Relaxed structures: I-42d SiO2(100) on R-3 MgTiO3(10-14)

1 cell of SiO2(100) on 1 of MgTiO3(10-14), with [010] along [1-210]; the film is strained by +3.2% and +1.7% in the plane and −0.4% along its normal. The learned potential PET-MAD placed the film on the substrate, for up to three pairs of terminations. DFT then relaxed up to 6 Å on each side of the interface, with the rest of the substrate held and the rest of the film rigid, and the same atoms of each slab alone.

The interface (14 Mg, 74 O, 16 Si and 14 Ti atoms), relaxed in r2SCAN+rVV10:
118
Lattice="5.0446 0 0 0 7.4233 0 0 0 51.84" pbc="T T F"
O 1.511 0.132 6.629
O 4.233 1.174 7.279
O 0.624 4.9 7.304
Ti 0.158 6.671 7.605
Mg 0.089 2.909 7.747
Ti 2.603 0.723 7.927
Mg 2.415 4.56 8.191
O 3.389 6.304 8.243
O 1.931 2.525 8.302
O 1.003 7.198 9.127
O 4.057 3.638 9.271
O 3.237 0.958 10.003
O 1.683 4.57 10.074
Ti 2.542 2.631 10.313
Mg 2.542 6.423 10.32
Mg 0.012 0.454 10.764
Ti 0.001 4.191 10.767
O 0.852 2.289 11.03
O 4.348 5.884 11.091
O 3.515 3.225 11.802
O 1.538 7.025 11.984
O 4.203 0.549 12.732
O 0.697 4.377 12.719
Mg 0 2.377 13.035
Ti 0 6.082 13.043
Ti 2.522 0.181 13.464
Mg 2.522 3.886 13.473
O 1.826 1.886 13.788
O 3.364 5.715 13.776
O 0.984 6.661 14.523
O 4.061 3.03 14.692
O 3.219 0.382 15.427
O 1.681 3.977 15.44
Mg 2.522 5.805 15.743
Ti 2.522 2.087 15.751
Ti 0 3.61 16.172
Mg 0 7.314 16.181
O 0.842 1.719 16.484
O 4.348 5.314 16.497
O 3.506 2.666 17.232
O 1.538 6.458 17.4
O 0.697 3.81 18.135
O 4.203 7.405 18.148
Mg 0 1.81 18.451
Ti 0 5.515 18.459
Mg 2.522 3.319 18.889
Ti 2.522 7.038 18.881
O 1.826 1.319 19.205
O 3.364 5.147 19.192
O 0.976 6.089 19.935
O 4.056 2.479 20.114
O 3.21 7.238 20.848
O 1.667 3.405 20.863
Ti 2.51 1.514 21.171
Mg 2.514 5.224 21.162
Ti 5.043 3.021 21.589
Mg 5.038 6.729 21.615
O 0.812 1.162 21.85
O 4.33 4.724 21.958
O 3.5 2.094 22.637
O 1.513 5.867 22.795
O 0.684 3.233 23.629
O 4.171 6.81 23.596
Mg 4.997 1.24 23.859
Ti 4.915 4.889 23.9
Ti 2.437 6.522 24.216
O 1.748 0.722 24.411
Mg 2.545 2.641 24.365
O 3.328 4.537 24.595
O 0.936 5.607 25.415
O 3.989 1.691 25.519
O 2.793 6.905 26.507
Si 3.841 0.744 26.788
Si 1.285 6.316 26.834
O 0.21 0.036 27.222
O 1.454 5.245 28.016
O 3.206 1.537 28.05
O 4.81 3.449 28.874
Si 3.576 2.498 29.288
Si 1.043 4.339 29.281
O 2.289 3.392 29.694
O 4.04 1.575 30.528
O 0.629 5.3 30.51
O 2.331 7.141 31.309
Si 3.592 0.628 31.751
Si 1.07 6.23 31.752
O 4.852 7.14 32.21
O 3.111 1.572 32.969
O 1.551 5.287 32.97
O 4.853 3.429 33.724
Si 3.592 2.519 34.185
Si 1.069 4.34 34.185
O 2.33 3.428 34.643
O 4.073 1.575 35.403
O 0.589 5.284 35.402
O 2.331 7.141 36.158
Si 3.592 0.628 36.619
Si 1.07 6.23 36.619
O 4.852 7.14 37.077
O 3.111 1.572 37.836
O 1.551 5.287 37.837
O 4.853 3.429 38.592
Si 3.592 2.519 39.053
Si 1.069 4.34 39.052
O 2.33 3.428 39.51
O 4.044 1.61 40.315
O 0.602 5.276 40.28
O 2.378 7.093 41.046
Si 3.629 0.58 41.481
Si 1.107 6.194 41.511
O 4.916 7.158 41.927
O 1.561 5.243 42.719
O 3.123 1.486 42.77
O 4.887 3.38 43.381
Si 3.429 2.845 43.516
Si 0.96 4.515 44.076
O 2.261 3.447 44.353
O 0.374 5.306 45.225

The strained slab of I-42d SiO2(100) alone (32 O and 16 Si atoms), relaxed in r2SCAN+rVV10:
48
Lattice="5.0446 0 0 0 7.4233 0 0 0 32" pbc="T T F"
O 4.79 7.166 6.619
O 2.251 7.287 7.666
Si 3.769 0.355 7.784
Si 0.793 6.625 7.793
O 3.651 1.946 8.023
O 1.094 5.062 8.031
O 4.782 7.166 8.957
Si 3.958 2.648 9.459
O 0.482 3.004 9.462
Si 1.381 4.326 9.457
O 2.949 3.919 9.611
O 0.827 5.263 10.647
O 3.8 1.628 10.678
O 2.331 7.139 11.501
Si 3.588 0.631 11.912
Si 1.067 6.234 11.912
O 4.849 7.143 12.37
O 3.107 1.576 13.129
O 1.548 5.29 13.13
O 4.85 3.433 13.884
Si 3.589 2.522 14.345
Si 1.066 4.343 14.345
O 2.326 3.431 14.803
O 4.07 1.579 15.563
O 0.585 5.287 15.562
O 2.327 7.144 16.318
Si 3.588 0.631 16.779
Si 1.067 6.234 16.779
O 4.849 7.143 17.237
O 3.107 1.576 17.996
O 1.548 5.29 17.997
O 4.85 3.433 18.752
Si 3.589 2.522 19.213
Si 1.066 4.343 19.212
O 2.326 3.431 19.67
O 0.599 5.279 20.44
O 4.04 1.613 20.475
O 2.375 7.096 21.206
Si 3.626 0.584 21.641
Si 1.103 6.197 21.671
O 4.912 7.161 22.087
O 3.119 1.489 22.93
O 1.558 5.246 22.879
O 4.883 3.383 23.541
Si 3.426 2.848 23.676
Si 0.957 4.518 24.236
O 2.258 3.45 24.513
O 0.371 5.309 25.385
